Relaxed point defects in Ag2HgGeSeS3 (Cm)

Each is one defect in a periodic cell, named by the atoms that it adds and removes. Nearby atoms may have rearranged, and its site needn't be the most stable one. Unless it was free, the lattice is the bulk crystal's, which may come from another functional.

Mn in place of one Ag atom (Ag11Ge6Hg6MnS18Se6, charge -4, atomic moments summing to 2.3 μB), loosely relaxed in r2SCAN:
48
Lattice="-8.0714 3.9876 5.8856 8.1866 -3.9876 5.8983 8.129 7.9752 0.0064" pbc="T T T"
S 1.86 1.947 1.202
S 6.103 6.258 1.553
Hg 5.826 4.023 2.756
Hg 1.721 -0.004 2.856
Ge 2.076 3.827 2.876
Ge 5.944 8.128 2.931
S 4.104 0.083 3.964
S 8.215 3.941 4.062
S 0.205 4.025 4.219
Se -4.192 3.939 4.268
S 4.106 7.799 4.334
Se 11.879 3.982 4.422
Se -0.142 7.997 4.361
Se 7.837 7.85 4.52
Se 8.19 0.079 4.586
Se 3.945 4.053 4.555
Ag 4.298 -1.611 5.741
Mn 8.194 -2.037 5.751
Ag 4.24 1.723 5.828
Ag 0.17 2.13 5.838
Ag -4.038 6.065 5.817
Ag 4.18 9.796 5.822
Ag 8.354 5.6 5.927
Ag 0.122 5.848 5.932
Ag 12.332 1.809 5.97
Ag 8.283 2.373 5.994
Ag 0.109 10.089 5.998
Ag 4.307 6.125 6.173
S 6.342 -1.931 7.09
S 10.417 6.044 7.24
S 2.181 1.79 7.306
S -1.95 2.171 7.285
S -2.009 5.86 7.268
S 10.257 1.723 7.413
S 6.19 2.274 7.403
S 2.114 6.135 7.427
S 2.15 9.687 7.385
S 6.351 5.845 7.517
Ge 1.944 -0.103 8.735
Hg 10.241 3.947 8.696
Ge -1.958 4.032 8.731
Hg 6.196 -0.017 8.762
Hg 2.066 3.836 8.766
Ge 6.177 4.021 8.798
Ge 2.017 7.931 8.755
Hg 6.007 8.159 8.854
S 4.358 4.031 10.081
S -0.054 0.088 10.375

Mn in place of one Ag atom (Ag11Ge6Hg6MnS18Se6, charge -3, atomic moments summing to 4.5 μB), loosely relaxed in r2SCAN:
48
Lattice="-8.0714 3.9876 5.8856 8.1866 -3.9876 5.8983 8.129 7.9752 0.0064" pbc="T T T"
S 1.834 1.28 1.169
S 6.259 6.231 1.496
Ge 2.199 3.829 2.701
Hg 5.733 3.899 2.807
Ge 6.271 0.217 2.917
Ge 6.086 7.981 2.859
Hg -1.885 4.097 3.093
Hg 1.965 -0.126 3.201
S 4.191 7.99 4.014
S 8.203 3.804 4.092
S 4.273 0.031 4.212
Se -4.275 3.849 4.192
S 0.319 4.046 4.215
Se 11.922 3.902 4.389
Se -0.149 8.044 4.386
Se 7.792 7.941 4.518
Se 3.907 4.307 4.558
Se 8.405 -0.19 5.046
Ag 4.267 2.006 5.705
Mn 8.129 -2.49 5.827
Ag 4.384 -1.849 5.831
Ag 8.214 5.575 5.819
Ag -4.266 6.03 5.786
Ag 0.208 10.313 5.841
Ag 0.133 2.264 5.942
Ag 4.091 9.636 5.898
Ag 0.067 5.812 5.993
Ag 12.351 1.742 6.066
Ag 8.263 2.285 6.092
Ag 4.251 6.526 6.072
S -2.153 5.986 7.129
S 10.27 6.358 7.145
S -2.023 2.343 7.239
S 2.207 1.902 7.322
S 6.288 -2.191 7.373
S 2.124 6.038 7.443
S 10.334 1.948 7.486
S 6.158 2.262 7.462
S 6.277 5.813 7.46
S 2.092 9.619 7.458
Hg 10.018 4.201 8.507
Hg 5.772 8.212 8.497
Ge 2.065 0.081 8.604
Ge 6.149 4.04 8.836
Ge 1.988 7.838 8.766
Hg 1.941 3.899 8.973
S 0.158 0.002 9.8
S 4.346 4.03 10.123

Mn in place of one Ag atom (Ag11Ge6Hg6MnS18Se6, charge -1, atomic moments summing to 4.5 μB), loosely relaxed in r2SCAN:
48
Lattice="-8.0714 3.9876 5.8856 8.1866 -3.9876 5.8983 8.129 7.9752 0.0064" pbc="T T T"
S 1.875 1.787 1.009
S 6.235 6.18 1.486
Hg 1.851 -0.038 2.707
Ge 2.113 3.819 2.841
Ge 6.112 7.967 2.835
Hg 5.939 4.027 3.014
Hg -2.009 4.124 3.085
S 4.232 8.035 4.004
S 4.171 -0.03 4.135
S 8.286 3.933 4.194
S 0.188 4.047 4.249
Se -4.294 3.858 4.334
Se 7.863 -0.02 4.427
Se 7.919 7.933 4.389
Se -0.209 8.002 4.365
Se 11.906 3.976 4.463
Se 3.97 4.19 4.627
Mn 8.066 -2.256 5.723
Ag 4.174 1.87 5.769
Ag 0.186 10.208 5.845
Ag 4.307 -1.784 5.936
Ag 0.212 2.163 5.851
Ag 8.214 5.721 5.935
Ag -3.893 6.027 5.897
Ag 4.182 6.461 5.948
Ag 4.293 9.606 5.939
Ag 12.349 1.779 6.028
Ag 8.264 2.174 6.019
Ag 0.147 5.852 5.952
S 10.258 6.347 7.285
S 6.291 -2.177 7.372
S 10.276 1.825 7.43
S 2.178 1.872 7.399
S -1.881 2.225 7.387
S 6.134 2.218 7.411
S -1.936 5.816 7.449
S 6.177 5.779 7.428
S 2.142 6.163 7.444
S 2.166 9.645 7.351
Hg 10.002 4.063 8.502
Ge 2.082 0.071 8.723
Hg 5.901 7.986 8.739
Ge -2.066 3.996 8.756
Ge 6.107 3.991 8.793
Ge 2.029 7.945 8.799
Hg 2.058 4.004 8.854
S 0.183 -0.004 9.952
S 4.328 3.971 10.16

Mn in place of one Ag atom (Ag11Ge6Hg6MnS18Se6, charge +1, atomic moments summing to 4.6 μB), loosely relaxed in r2SCAN:
48
Lattice="-8.0714 3.9876 5.8856 8.1866 -3.9876 5.8983 8.129 7.9752 0.0064" pbc="T T T"
S 1.992 2.189 1.439
S 6.2 6.18 1.477
Ge 1.952 4.013 2.833
Ge 6.108 7.95 2.843
Hg 1.934 -0.097 2.898
Hg 5.975 3.988 2.887
S 4.271 7.977 4.104
S 4.226 -0.002 4.172
S 0.162 4.004 4.163
S 8.281 3.976 4.162
Se 7.902 -0.01 4.415
Se -4.277 3.909 4.39
Se 3.777 3.983 4.355
Se -0.227 7.97 4.389
Se 7.903 7.984 4.403
Se 11.902 4.015 4.451
Ag 0.168 10.18 5.847
Mn 8.24 -2.114 5.884
Ag 4.218 1.828 5.889
Ag 12.395 1.806 5.904
Ag 0.189 2.197 5.903
Ag 8.322 2.191 5.908
Ag 0.147 5.797 5.942
Ag 8.293 5.775 5.906
Ag -3.941 6.064 5.921
Ag 4.249 6.187 5.882
Ag 4.26 9.67 5.941
Ag 4.251 -1.761 5.964
S 6.291 -2.195 7.356
S 2.168 1.81 7.405
S 10.302 1.792 7.367
S -1.883 2.174 7.396
S 6.216 2.253 7.353
S -1.921 5.739 7.414
S 6.225 5.796 7.41
S 2.166 6.184 7.392
S 10.263 6.232 7.409
S 2.155 9.718 7.356
Ge 2.084 0.036 8.768
Hg 6.067 0.123 8.8
Ge -2.036 3.948 8.757
Hg 2.067 4.016 8.79
Ge 6.122 4.003 8.769
Hg 10.113 3.999 8.766
Ge 2.036 7.964 8.765
Hg 5.949 7.966 8.786
S 0.247 0.104 10.109
S 4.331 3.951 10.108

Mn in place of one Ag atom (Ag11Ge6Hg6MnS18Se6, charge +3, atomic moments summing to 4.5 μB), loosely relaxed in r2SCAN:
48
Lattice="-8.0714 3.9876 5.8856 8.1866 -3.9876 5.8983 8.129 7.9752 0.0064" pbc="T T T"
S 1.985 2.176 1.42
S 6.154 6.162 1.46
Ge 1.958 3.991 2.811
Ge 6.104 7.951 2.815
Hg 1.947 -0.093 2.908
Hg 6.002 3.974 2.899
S 4.284 7.969 4.12
S 4.233 -0.001 4.175
S 0.172 3.989 4.165
S 8.3 3.987 4.172
Se 3.786 3.982 4.347
Se 7.909 -0.015 4.397
Se -4.268 3.937 4.383
Se 11.915 4.003 4.427
Se -0.238 7.974 4.382
Se 7.902 7.977 4.39
Mn 8.229 -2.116 5.878
Ag 4.223 -1.779 5.938
Ag 4.201 1.827 5.884
Ag 12.309 1.804 5.918
Ag 0.173 2.186 5.895
Ag 8.266 2.176 5.904
Ag 0.109 5.801 5.908
Ag 8.26 5.779 5.913
Ag -3.941 6.1 5.909
Ag 4.182 6.179 5.883
Ag 4.219 9.699 5.912
Ag 0.139 10.179 5.879
S 6.27 -2.194 7.331
S 6.192 2.24 7.345
S 2.139 9.732 7.342
S 2.149 1.804 7.383
S 10.249 1.802 7.367
S -1.913 2.171 7.368
S -1.932 5.748 7.399
S 6.191 5.808 7.385
S 2.127 6.164 7.375
S 10.249 6.212 7.401
Ge -2.028 3.948 8.736
Ge 6.119 4.008 8.745
Ge 2.036 7.961 8.737
Ge 2.076 0.025 8.754
Hg 6.079 0.101 8.798
Hg 2.067 3.998 8.789
Hg 10.123 4.008 8.793
Hg 5.98 7.974 8.781
S 0.25 0.085 10.113
S 4.33 3.968 10.103
